Relaxed structures from a DFT study of these cases:
- interstitial S in Au (Fm-3m)
- off-center S on Au's site in Au (Fm-3m)

They can include metastable forms and reference structures, such as a clean host or a free molecule. Learned potentials proposed many of the starting structures, and made any amorphous part.

A periodic cell (216 Au and 1 S atoms), relaxed in r2SCAN:
217
Lattice="0 12.3734 12.3734 12.3734 0 12.3734 12.3734 12.3734 0" pbc="T T T"
Au 6.224 6.224 0.011
Au 8.211 8.211 0.011
S 1.031 1.031 1.031
Au 6.213 4.133 2.082
Au 4.133 6.213 2.082
Au 8.256 6.179 2.08
Au 10.302 8.222 2.082
Au 6.179 8.256 2.08
Au 8.222 10.302 2.082
Au 6.213 2.082 4.133
Au 4.119 4.119 4.119
Au 2.082 6.213 4.133
Au 6.187 6.187 4.133
Au 8.249 8.249 4.133
Au 12.354 8.222 4.133
Au 10.317 10.317 4.119
Au 8.222 12.354 4.133
Au 12.365 12.365 4.157
Au 14.444 14.444 4.157
Au 6.224 0.011 6.224
Au 4.133 2.082 6.213
Au 8.256 2.08 6.179
Au 2.082 4.133 6.213
Au 6.187 4.133 6.187
Au 0.011 6.224 6.224
Au 4.133 6.187 6.187
Au 8.248 6.188 6.188
Au 12.356 6.179 6.179
Au 6.188 8.248 6.188
Au 10.302 8.249 6.187
Au 14.424 8.211 6.224
Au 2.08 8.256 6.179
Au 8.249 10.302 6.187
Au 12.354 10.302 6.213
Au 16.518 10.291 6.225
Au 6.179 12.356 6.179
Au 10.302 12.354 6.213
Au 14.441 12.368 6.186
Au 8.211 14.424 6.224
Au 12.368 14.441 6.186
Au 10.291 16.518 6.225
Au 8.211 0.011 8.211
Au 10.302 2.082 8.222
Au 8.249 4.133 8.249
Au 12.354 4.133 8.222
Au 6.188 6.188 8.248
Au 10.302 6.187 8.249
Au 14.424 6.224 8.211
Au 0.011 8.211 8.211
Au 4.133 8.249 8.249
Au 8.248 8.248 8.248
Au 2.082 10.302 8.222
Au 6.187 10.302 8.249
Au 4.133 12.354 8.222
Au 6.224 14.424 8.211
Au 6.179 2.08 8.256
Au 2.08 6.179 8.256
Au 12.356 8.256 8.256
Au 16.499 8.255 8.255
Au 10.31 10.31 8.26
Au 14.431 10.315 8.256
Au 18.554 10.31 8.255
Au 8.256 12.356 8.256
Au 12.378 12.378 8.252
Au 16.494 12.378 8.256
Au 10.315 14.431 8.256
Au 14.431 14.431 8.252
Au 8.255 16.499 8.255
Au 12.378 16.494 8.256
Au 16.499 16.499 8.26
Au 10.31 18.554 8.255
Au 8.222 2.082 10.302
Au 10.317 4.119 10.317
Au 8.249 6.187 10.302
Au 12.354 6.213 10.302
Au 16.518 6.225 10.291
Au 2.082 8.222 10.302
Au 6.187 8.249 10.302
Au 10.31 8.26 10.31
Au 14.431 8.256 10.315
Au 18.554 8.255 10.31
Au 4.119 10.317 10.317
Au 8.26 10.31 10.31
Au 12.376 10.318 10.318
Au 16.492 10.317 10.317
Au 20.584 10.291 10.291
Au 6.213 12.354 10.302
Au 10.318 12.376 10.318
Au 14.434 12.375 10.315
Au 18.553 12.378 10.315
Au 8.256 14.431 10.315
Au 12.375 14.434 10.315
Au 16.491 14.433 10.318
Au 6.225 16.518 10.291
Au 10.317 16.492 10.317
Au 14.433 16.491 10.318
Au 18.549 16.499 10.31
Au 16.499 18.549 10.31
Au 8.255 18.554 10.31
Au 12.378 18.553 10.315
Au 10.291 20.584 10.291
Au 8.222 4.133 12.354
Au 12.365 4.157 12.365
Au 6.179 6.179 12.356
Au 10.302 6.213 12.354
Au 14.441 6.186 12.368
Au 4.133 8.222 12.354
Au 8.256 8.256 12.356
Au 12.378 8.252 12.378
Au 16.494 8.256 12.378
Au 6.213 10.302 12.354
Au 10.318 10.318 12.376
Au 14.434 10.315 12.375
Au 18.553 10.315 12.378
Au 4.157 12.365 12.365
Au 8.252 12.378 12.378
Au 12.376 12.376 12.376
Au 16.494 12.375 12.375
Au 20.623 12.368 12.368
Au 6.186 14.441 12.368
Au 10.315 14.434 12.375
Au 14.433 14.433 12.376
Au 18.557 14.431 12.378
Au 22.652 14.444 12.365
Au 8.256 16.494 12.378
Au 12.375 16.494 12.375
Au 16.491 16.491 12.376
Au 10.315 18.553 12.378
Au 14.431 18.557 12.378
Au 12.368 20.623 12.368
Au 14.444 22.652 12.365
Au 14.444 4.157 14.444
Au 8.211 6.224 14.424
Au 12.368 6.186 14.441
Au 6.224 8.211 14.424
Au 10.315 8.256 14.431
Au 14.431 8.252 14.431
Au 8.256 10.315 14.431
Au 12.375 10.315 14.434
Au 16.491 10.318 14.433
Au 6.186 12.368 14.441
Au 10.315 12.375 14.434
Au 14.433 12.376 14.433
Au 18.557 12.378 14.431
Au 22.652 12.365 14.444
Au 4.157 14.444 14.444
Au 8.252 14.431 14.431
Au 12.376 14.433 14.433
Au 16.494 14.434 14.434
Au 20.623 14.441 14.441
Au 10.318 16.491 14.433
Au 14.434 16.494 14.434
Au 18.553 16.494 14.431
Au 22.551 16.631 14.44
Au 12.378 18.557 14.431
Au 16.494 18.553 14.431
Au 14.441 20.623 14.441
Au 16.631 22.551 14.44
Au 12.365 22.652 14.444
Au 24.449 14.734 14.734
Au 14.734 24.449 14.734
Au 10.291 6.225 16.518
Au 8.255 8.255 16.499
Au 12.378 8.256 16.494
Au 16.499 8.26 16.499
Au 6.225 10.291 16.518
Au 10.317 10.317 16.492
Au 14.433 10.318 16.491
Au 18.549 10.31 16.499
Au 8.256 12.378 16.494
Au 12.375 12.375 16.494
Au 16.491 12.376 16.491
Au 10.318 14.433 16.491
Au 14.434 14.434 16.494
Au 18.553 14.431 16.494
Au 8.26 16.499 16.499
Au 12.376 16.491 16.491
Au 16.492 16.492 16.492
Au 20.584 16.518 16.518
Au 10.31 18.549 16.499
Au 14.431 18.553 16.494
Au 18.554 18.554 16.499
Au 16.518 20.584 16.518
Au 22.551 14.44 16.631
Au 24.742 16.631 16.631
Au 14.44 22.551 16.631
Au 16.631 24.742 16.631
Au 16.499 10.31 18.549
Au 10.31 16.499 18.549
Au 10.31 8.255 18.554
Au 8.255 10.31 18.554
Au 12.378 10.315 18.553
Au 10.315 12.378 18.553
Au 14.431 12.378 18.557
Au 12.378 14.431 18.557
Au 16.494 14.431 18.553
Au 14.431 16.494 18.553
Au 18.554 16.499 18.554
Au 16.499 18.554 18.554
Au 20.617 18.566 18.566
Au 18.566 20.617 18.566
Au 10.291 10.291 20.584
Au 12.368 12.368 20.623
Au 14.441 14.441 20.623
Au 16.518 16.518 20.584
Au 18.566 18.566 20.617
Au 20.617 20.617 20.617
Au 16.631 14.44 22.551
Au 14.44 16.631 22.551
Au 24.742 22.551 22.551
Au 22.551 24.742 22.551
Au 14.444 12.365 22.652
Au 12.365 14.444 22.652
Au 14.734 14.734 24.449
Au 24.449 24.449 24.449
Au 16.631 16.631 24.742
Au 22.551 22.551 24.742

A periodic cell (216 Au and 1 S atoms), relaxed in r2SCAN:
217
Lattice="0 12.3734 12.3734 12.3734 0 12.3734 12.3734 12.3734 0" pbc="T T T"
Au -0.001 -0.001 -0.001
Au 4.125 4.125 -0.001
S 2.062 2.062 2.062
Au 6.263 4.204 2.062
Au 8.269 6.207 2.062
Au 4.204 6.263 2.062
Au 10.291 8.229 2.062
Au 6.207 8.269 2.062
Au 12.294 10.235 2.062
Au 8.229 10.291 2.062
Au 10.235 12.294 2.062
Au 4.125 -0.001 4.125
Au -0.001 4.125 4.125
Au 4.125 4.125 4.125
Au 6.198 6.198 4.146
Au 8.249 8.249 4.136
Au 10.3 10.3 4.146
Au 12.373 12.373 4.125
Au 6.263 2.062 4.204
Au 2.062 6.263 4.204
Au 14.436 10.235 4.204
Au 10.235 14.436 4.204
Au 14.436 14.436 4.504
Au 8.269 2.062 6.207
Au 6.198 4.146 6.198
Au 4.146 6.198 6.198
Au 8.255 6.191 6.191
Au 10.307 8.243 6.191
Au 14.436 8.229 6.207
Au 2.062 8.269 6.207
Au 6.191 8.255 6.191
Au 8.243 10.307 6.191
Au 12.352 10.3 6.198
Au 10.3 12.352 6.198
Au 8.229 14.436 6.207
Au 4.204 2.062 6.263
Au 2.062 4.204 6.263
Au 14.436 12.294 6.263
Au 12.294 14.436 6.263
Au 10.291 2.062 8.229
Au 8.249 4.136 8.249
Au 10.307 6.191 8.243
Au 14.436 6.207 8.229
Au 4.136 8.249 8.249
Au 8.249 8.249 8.249
Au 12.362 8.249 8.249
Au 2.062 10.291 8.229
Au 6.191 10.307 8.243
Au 8.249 12.362 8.249
Au 6.207 14.436 8.229
Au 6.207 2.062 8.269
Au 2.062 6.207 8.269
Au 6.191 6.191 8.255
Au 10.307 10.307 8.255
Au 14.436 10.291 8.269
Au 18.564 10.307 8.255
Au 12.366 12.366 8.273
Au 16.506 12.366 8.273
Au 10.291 14.436 8.269
Au 14.436 14.436 8.25
Au 12.366 16.506 8.273
Au 16.506 16.506 8.273
Au 10.307 18.564 8.255
Au 12.294 2.062 10.235
Au 14.436 4.204 10.235
Au 2.062 12.294 10.235
Au 4.204 14.436 10.235
Au 8.229 2.062 10.291
Au 10.3 4.146 10.3
Au 8.243 6.191 10.307
Au 12.352 6.198 10.3
Au 2.062 8.229 10.291
Au 6.191 8.243 10.307
Au 10.307 8.255 10.307
Au 14.436 8.269 10.291
Au 18.564 8.255 10.307
Au 4.146 10.3 10.3
Au 8.255 10.307 10.307
Au 12.372 10.316 10.316
Au 16.5 10.316 10.316
Au 20.616 10.307 10.307
Au 6.198 12.352 10.3
Au 10.316 12.372 10.316
Au 14.436 12.376 10.316
Au 18.555 12.372 10.316
Au 8.269 14.436 10.291
Au 12.376 14.436 10.316
Au 16.495 14.436 10.316
Au 10.316 16.5 10.316
Au 14.436 16.495 10.316
Au 18.555 16.5 10.316
Au 8.255 18.564 10.307
Au 12.372 18.555 10.316
Au 16.5 18.555 10.316
Au 10.307 20.616 10.307
Au 10.235 2.062 12.294
Au 14.436 6.263 12.294
Au 2.062 10.235 12.294
Au 6.263 14.436 12.294
Au 12.373 4.125 12.373
Au 10.3 6.198 12.352
Au 8.249 8.249 12.362
Au 12.366 8.273 12.366
Au 16.506 8.273 12.366
Au 6.198 10.3 12.352
Au 10.316 10.316 12.372
Au 14.436 10.316 12.376
Au 18.555 10.316 12.372
Au 4.125 12.373 12.373
Au 8.273 12.366 12.366
Au 12.377 12.377 12.377
Au 16.494 12.377 12.377
Au 20.599 12.366 12.366
Au 10.316 14.436 12.376
Au 14.436 14.436 12.377
Au 18.555 14.436 12.376
Au 8.273 16.506 12.366
Au 12.377 16.494 12.377
Au 16.494 16.494 12.377
Au 20.599 16.506 12.366
Au 10.316 18.555 12.372
Au 14.436 18.555 12.376
Au 18.555 18.555 12.372
Au 12.366 20.599 12.366
Au 16.506 20.599 12.366
Au 10.235 4.204 14.436
Au 14.436 4.504 14.436
Au 8.229 6.207 14.436
Au 12.294 6.263 14.436
Au 6.207 8.229 14.436
Au 10.291 8.269 14.436
Au 14.436 8.25 14.436
Au 4.204 10.235 14.436
Au 8.269 10.291 14.436
Au 12.376 10.316 14.436
Au 16.495 10.316 14.436
Au 6.263 12.294 14.436
Au 10.316 12.376 14.436
Au 14.436 12.377 14.436
Au 18.555 12.376 14.436
Au 4.504 14.436 14.436
Au 8.25 14.436 14.436
Au 12.377 14.436 14.436
Au 16.495 14.436 14.436
Au 20.621 14.436 14.436
Au 24.367 14.436 14.436
Au 10.316 16.495 14.436
Au 14.436 16.495 14.436
Au 18.555 16.495 14.436
Au 12.376 18.555 14.436
Au 16.495 18.555 14.436
Au 14.436 20.621 14.436
Au 14.436 24.367 14.436
Au 12.366 8.273 16.506
Au 16.506 8.273 16.506
Au 10.316 10.316 16.5
Au 14.436 10.316 16.495
Au 18.555 10.316 16.5
Au 8.273 12.366 16.506
Au 12.377 12.377 16.494
Au 16.494 12.377 16.494
Au 20.599 12.366 16.506
Au 10.316 14.436 16.495
Au 14.436 14.436 16.495
Au 18.555 14.436 16.495
Au 8.273 16.506 16.506
Au 12.377 16.494 16.494
Au 16.494 16.494 16.494
Au 20.599 16.506 16.506
Au 10.316 18.555 16.5
Au 14.436 18.555 16.495
Au 18.555 18.555 16.5
Au 22.673 18.572 16.519
Au 12.366 20.599 16.506
Au 16.506 20.599 16.506
Au 20.622 20.622 16.51
Au 18.572 22.673 16.519
Au 10.307 8.255 18.564
Au 8.255 10.307 18.564
Au 12.372 10.316 18.555
Au 16.5 10.316 18.555
Au 10.316 12.372 18.555
Au 14.436 12.376 18.555
Au 18.555 12.372 18.555
Au 12.376 14.436 18.555
Au 16.495 14.436 18.555
Au 10.316 16.5 18.555
Au 14.436 16.495 18.555
Au 18.555 16.5 18.555
Au 22.673 16.519 18.572
Au 12.372 18.555 18.555
Au 16.5 18.555 18.555
Au 20.616 18.564 18.564
Au 24.726 18.572 18.572
Au 18.564 20.616 18.564
Au 16.519 22.673 18.572
Au 18.572 24.726 18.572
Au 10.307 10.307 20.616
Au 12.366 12.366 20.599
Au 16.506 12.366 20.599
Au 14.436 14.436 20.621
Au 12.366 16.506 20.599
Au 16.506 16.506 20.599
Au 20.622 16.51 20.622
Au 18.564 18.564 20.616
Au 16.51 20.622 20.622
Au 20.622 20.622 20.622
Au 24.735 20.622 20.622
Au 20.622 24.735 20.622
Au 18.572 16.519 22.673
Au 16.519 18.572 22.673
Au 24.726 22.673 22.673
Au 22.673 24.726 22.673
Au 14.436 14.436 24.367
Au 18.572 18.572 24.726
Au 20.622 20.622 24.735
Au 22.673 22.673 24.726

A periodic cell (215 Au and 1 S atoms), relaxed in r2SCAN:
216
Lattice="0 12.3734 12.3734 12.3734 0 12.3734 12.3734 12.3734 0" pbc="T T T"
Au 6.177 6.177 0.002
Au 8.239 8.239 -0.001
Au 10.344 10.344 0.008
S 0.427 0.427 0.427
Au 6.187 4.123 2.062
Au 4.123 6.187 2.062
Au 10.304 8.251 2.055
Au 8.251 10.304 2.055
Au 6.187 2.062 4.123
Au 4.112 4.112 4.112
Au 2.062 6.187 4.123
Au 6.18 6.18 4.118
Au 8.245 8.245 4.122
Au 12.367 8.229 4.137
Au 10.307 10.307 4.132
Au 8.229 12.367 4.137
Au 12.36 12.36 4.146
Au 14.424 14.424 4.118
Au 14.433 10.266 4.166
Au 10.266 14.433 4.166
Au 6.177 0.002 6.177
Au 4.123 2.062 6.187
Au 2.062 4.123 6.187
Au 6.18 4.118 6.18
Au 0.002 6.177 6.177
Au 4.118 6.18 6.18
Au 8.241 6.179 6.179
Au 12.367 6.184 6.184
Au 6.179 8.241 6.179
Au 10.302 8.243 6.185
Au 14.44 8.238 6.2
Au 8.243 10.302 6.185
Au 12.366 10.301 6.202
Au 16.509 10.305 6.202
Au 6.184 12.367 6.184
Au 10.301 12.366 6.202
Au 14.434 12.369 6.188
Au 8.238 14.44 6.2
Au 12.369 14.434 6.188
Au 10.305 16.509 6.202
Au 8.239 -0.001 8.239
Au 8.245 4.122 8.245
Au 12.367 4.137 8.229
Au 6.179 6.179 8.241
Au 10.302 6.185 8.243
Au 14.44 6.2 8.238
Au -0.001 8.239 8.239
Au 4.122 8.245 8.245
Au 8.243 8.243 8.243
Au 12.368 8.25 8.25
Au 6.185 10.302 8.243
Au 4.137 12.367 8.229
Au 8.25 12.368 8.25
Au 16.496 12.374 8.249
Au 6.2 14.44 8.238
Au 14.433 14.433 8.247
Au 12.374 16.496 8.249
Au 16.495 16.495 8.247
Au 10.304 2.055 8.251
Au 16.508 8.256 8.256
Au 2.055 10.304 8.251
Au 10.308 10.308 8.253
Au 14.436 10.312 8.253
Au 18.571 10.318 8.26
Au 12.373 12.373 8.253
Au 10.312 14.436 8.253
Au 18.561 14.433 8.25
Au 8.256 16.508 8.256
Au 10.318 18.571 8.26
Au 14.433 18.561 8.25
Au 10.344 0.008 10.344
Au 8.251 2.055 10.304
Au 10.307 4.132 10.307
Au 14.433 4.166 10.266
Au 8.243 6.185 10.302
Au 12.366 6.202 10.301
Au 16.509 6.202 10.305
Au 6.185 8.243 10.302
Au 2.055 8.251 10.304
Au 10.308 8.253 10.308
Au 14.436 8.253 10.312
Au 18.571 8.26 10.318
Au 0.008 10.344 10.344
Au 4.132 10.307 10.307
Au 8.253 10.308 10.308
Au 12.374 10.314 10.314
Au 16.498 10.314 10.314
Au 20.643 10.324 10.324
Au 6.202 12.366 10.301
Au 10.314 12.374 10.314
Au 14.436 12.374 10.313
Au 18.56 12.374 10.314
Au 4.166 14.433 10.266
Au 8.253 14.436 10.312
Au 12.374 14.436 10.313
Au 16.495 14.434 10.311
Au 6.202 16.509 10.305
Au 10.314 16.498 10.314
Au 14.434 16.495 10.311
Au 18.556 16.492 10.307
Au 8.26 18.571 10.318
Au 12.374 18.56 10.314
Au 16.492 18.556 10.307
Au 10.324 20.643 10.324
Au 8.229 4.137 12.367
Au 12.36 4.146 12.36
Au 6.184 6.184 12.367
Au 10.301 6.202 12.366
Au 14.434 6.188 12.369
Au 4.137 8.229 12.367
Au 8.25 8.25 12.368
Au 16.496 8.249 12.374
Au 12.373 8.253 12.373
Au 6.202 10.301 12.366
Au 10.314 10.314 12.374
Au 14.436 10.313 12.374
Au 18.56 10.314 12.374
Au 4.146 12.36 12.36
Au 8.253 12.373 12.373
Au 12.375 12.375 12.375
Au 16.498 12.374 12.374
Au 20.637 12.372 12.372
Au 6.188 14.434 12.369
Au 10.313 14.436 12.374
Au 14.435 14.435 12.374
Au 18.561 14.432 12.373
Au 22.655 14.446 12.358
Au 8.249 16.496 12.374
Au 12.374 16.498 12.374
Au 16.495 16.495 12.372
Au 10.314 18.56 12.374
Au 14.432 18.561 12.373
Au 12.372 20.637 12.372
Au 14.446 22.655 12.358
Au 14.424 4.118 14.424
Au 10.266 4.166 14.433
Au 8.238 6.2 14.44
Au 12.369 6.188 14.434
Au 6.2 8.238 14.44
Au 14.433 8.247 14.433
Au 10.312 8.253 14.436
Au 18.561 8.25 14.433
Au 4.166 10.266 14.433
Au 8.253 10.312 14.436
Au 12.374 10.313 14.436
Au 16.495 10.311 14.434
Au 6.188 12.369 14.434
Au 10.313 12.374 14.436
Au 14.435 12.374 14.435
Au 18.561 12.373 14.432
Au 22.655 12.358 14.446
Au 4.118 14.424 14.424
Au 8.247 14.433 14.433
Au 12.374 14.435 14.435
Au 16.497 14.434 14.434
Au 20.619 14.441 14.441
Au 10.311 16.495 14.434
Au 14.434 16.497 14.434
Au 18.556 16.498 14.436
Au 8.25 18.561 14.433
Au 12.373 18.561 14.432
Au 16.498 18.556 14.436
Au 14.441 20.619 14.441
Au 12.358 22.655 14.446
Au 24.643 14.521 14.521
Au 14.521 24.643 14.521
Au 10.305 6.202 16.509
Au 12.374 8.249 16.496
Au 16.495 8.247 16.495
Au 8.256 8.256 16.508
Au 6.202 10.305 16.509
Au 10.314 10.314 16.498
Au 14.434 10.311 16.495
Au 18.556 10.307 16.492
Au 8.249 12.374 16.496
Au 12.374 12.374 16.498
Au 16.495 12.372 16.495
Au 10.311 14.434 16.495
Au 14.434 14.434 16.497
Au 18.556 14.436 16.498
Au 8.247 16.495 16.495
Au 12.372 16.495 16.495
Au 16.498 16.498 16.498
Au 20.612 16.508 16.508
Au 24.731 16.505 16.505
Au 10.307 18.556 16.492
Au 14.436 18.556 16.498
Au 18.561 18.561 16.504
Au 16.508 20.612 16.508
Au 16.505 24.731 16.505
Au 10.318 8.26 18.571
Au 14.433 8.25 18.561
Au 8.26 10.318 18.571
Au 12.374 10.314 18.56
Au 16.492 10.307 18.556
Au 10.314 12.374 18.56
Au 14.432 12.373 18.561
Au 8.25 14.433 18.561
Au 12.373 14.432 18.561
Au 16.498 14.436 18.556
Au 10.307 16.492 18.556
Au 14.436 16.498 18.556
Au 18.561 16.504 18.561
Au 16.504 18.561 18.561
Au 20.627 18.571 18.571
Au 18.571 20.627 18.571
Au 10.324 10.324 20.643
Au 12.372 12.372 20.637
Au 14.441 14.441 20.619
Au 16.508 16.508 20.612
Au 18.571 18.571 20.627
Au 20.636 20.636 20.636
Au 14.446 12.358 22.655
Au 12.358 14.446 22.655
Au 14.521 14.521 24.643
Au 16.505 16.505 24.731
